Relaxed surfaces of RhSn (P-62m)

Miller indices refer to the conventional cell with roughly a = 5.6 Å, c = 4.3 Å. A slab's termination, or an adsorbate's site, needn't be the most stable one. Unless it was free, the lattice is the bulk crystal's, which may come from another functional.

A (0001) slab (24 Rh and 24 Sn atoms), relaxed in PBEsol:
48
Lattice="5.5733 0 0 0 9.6532 0 0 0 31.4517" pbc="T T F"
Sn 2.77 1.531 7.248
Sn 5.557 3.295 7.248
Sn 2.788 4.966 9.168
Sn 0.002 9.514 9.168
Rh 1.202 2.185 9.322
Rh 3.988 2.642 9.322
Rh 0.152 4.851 9.332
Rh 2.939 9.629 9.332
Rh 4.21 7.173 9.432
Rh 1.423 7.307 9.432
Sn 2.763 1.588 11.427
Sn 5.55 3.239 11.427
Sn 0.041 6.439 11.467
Sn 2.828 8.041 11.467
Rh 1.282 2.243 13.572
Rh 4.068 2.584 13.572
Rh 0.187 4.829 13.583
Sn 2.788 4.838 13.584
Rh 4.109 7.088 13.608
Rh 1.322 7.392 13.608
Sn 0.002 9.641 13.584
Rh 2.973 9.651 13.583
Sn 2.789 1.603 15.702
Sn 0.002 3.224 15.702
Sn 0.002 6.429 15.75
Sn 2.789 8.05 15.75
Rh 1.322 2.261 17.844
Rh 4.109 2.566 17.844
Sn 0.002 0.012 17.868
Rh 2.973 0.002 17.869
Rh 0.187 4.824 17.869
Sn 2.788 4.815 17.868
Rh 4.068 7.069 17.88
Rh 1.282 7.411 17.88
Sn 2.828 1.612 19.984
Sn 0.041 3.214 19.984
Sn 5.55 6.414 20.025
Sn 2.763 8.065 20.025
Rh 1.423 2.346 22.02
Rh 4.21 2.48 22.02
Rh 2.939 0.024 22.119
Rh 0.152 4.802 22.119
Rh 3.988 7.011 22.13
Rh 1.202 7.469 22.13
Sn 0.002 0.139 22.284
Sn 2.788 4.688 22.284
Sn 5.557 6.358 24.203
Sn 2.77 8.122 24.203

A (0001) slab (12 Rh and 12 Sn atoms), relaxed in PBEsol with the first 12 atoms held:
24
Lattice="5.5733 0 0 -2.7866 4.8266 0 0 0 29.3128" pbc="T T F"
Sn 2.787 1.609 11.448
Sn 0 3.218 11.448
Sn 0 0 13.587
Rh 2.975 0 13.587
Rh 1.299 2.25 13.587
Rh -1.487 2.576 13.587
Sn 2.787 1.609 15.726
Sn 0 3.218 15.726
Sn 0 0 17.865
Rh 2.975 0 17.865
Rh 1.299 2.25 17.865
Rh -1.487 2.576 17.865
Sn 2.787 1.609 7.138
Sn 0 3.218 7.138
Sn 0 0 9.249
Rh 2.983 0 9.312
Rh 1.295 2.243 9.312
Rh -1.492 2.583 9.312
Sn 2.787 1.609 20.019
Sn 0 3.218 20.019
Rh 2.893 0 22.048
Rh 1.34 2.322 22.048
Rh -1.446 2.505 22.048
Sn 0 0 22.298

A (10-10) slab (18 Rh and 18 Sn atoms), relaxed in PBEsol:
36
Lattice="5.5733 0 0 0 8.5559 0 0 0 28.8197" pbc="T T F"
Rh 2.698 0 7.263
Sn 5.572 0 7.322
Sn 2.759 2.186 8.688
Sn 2.759 6.37 8.688
Rh 4.18 0 9.548
Rh 1.422 0 9.691
Rh 4.102 4.278 9.664
Rh 1.46 4.278 9.773
Sn 5.547 2.155 10.322
Sn 5.547 6.401 10.322
Sn 2.798 0 11.964
Rh 5.435 0 11.992
Sn 2.824 4.278 12.023
Rh 5.464 4.278 12.007
Sn 0.047 2.132 13.59
Sn 0.047 6.424 13.59
Rh 1.542 0 14.246
Rh 1.528 4.278 14.254
Rh 4.314 0 14.566
Rh 4.328 4.278 14.574
Sn 2.834 2.146 15.23
Sn 2.834 6.41 15.23
Sn 0.037 0 16.797
Rh 2.677 0 16.812
Rh 2.648 4.278 16.827
Sn 0.011 4.278 16.856
Sn 2.76 2.123 18.498
Sn 2.76 6.433 18.498
Rh 4.247 0 19.046
Rh 4.209 4.278 19.129
Rh 1.315 0 19.155
Rh 1.393 4.278 19.272
Sn 5.545 2.092 20.132
Sn 5.545 6.464 20.132
Sn 2.785 4.278 21.498
Rh 5.485 4.278 21.556

A (20-21) slab (15 Rh and 15 Sn atoms), relaxed in PBEsol with the first 8 atoms held:
30
Lattice="5.5733 0 0 2.7866 9.8234 0 0 0 23.4482" pbc="T T F"
Sn 5.573 7.17 9.973
Sn 2.787 6.379 11.374
Rh 4.086 8.718 11.582
Rh 2.975 3.726 11.724
Sn 5.573 3.726 11.724
Rh 6.873 8.558 11.866
Sn 2.787 1.072 12.074
Sn 5.573 0.282 13.476
Sn 5.587 8.858 7.104
Sn 2.797 6.094 7.617
Rh 5.696 6.255 7.57
Rh 1.331 1.149 7.746
Rh 4.3 1.188 7.665
Sn 5.613 3.527 7.681
Sn 2.822 2.672 9.223
Rh 4.156 4.94 9.528
Sn 2.789 9.718 9.584
Rh 5.718 9.815 9.636
Rh 6.907 4.834 9.72
Rh 1.334 2.618 13.728
Rh 2.931 7.46 13.813
Rh 4.156 2.512 13.921
Sn 5.576 7.557 13.864
Sn 2.822 4.78 14.226
Rh 6.904 6.303 15.703
Sn 2.797 1.358 15.831
Sn 5.613 3.925 15.768
Rh 4.3 6.264 15.783
Rh 5.696 1.197 15.878
Sn 2.801 8.417 16.344

A (11-21) slab (15 Rh and 15 Sn atoms), relaxed in PBEsol with the first 12 atoms held:
30
Lattice="7.0258 0 0 0.3943 7.0147 0 0 0 24.8472" pbc="T T F"
Rh 3.635 0.34 10.594
Rh 0.543 3.611 10.594
Sn 6.118 1.355 10.672
Sn 1.697 6.032 10.672
Sn 5.21 4.925 11.84
Rh 1.425 1.347 11.997
Rh 6.24 2.802 12.929
Rh 3.148 6.073 12.929
Sn 3.907 1.48 13.007
Sn 1.697 3.818 13.007
Sn 0.394 0.373 14.175
Rh 4.03 3.81 14.332
Sn 7.26 6.863 7.346
Rh 3.77 3.564 7.576
Sn 6.256 3.57 8.229
Sn 3.915 6.046 8.229
Rh 4.95 1.259 8.318
Rh 1.534 4.871 8.318
Sn 2.593 2.452 9.529
Rh 6.246 5.905 9.671
Rh 5.327 1.533 15.257
Rh 1.83 5.233 15.257
Sn 6.48 3.95 15.371
Sn 4.308 6.248 15.371
Sn 3.034 2.868 16.529
Rh 6.754 6.385 16.527
Rh 3.924 0.687 17.494
Rh 0.906 3.88 17.494
Sn 6.424 1.729 17.741
Sn 2.087 6.317 17.741
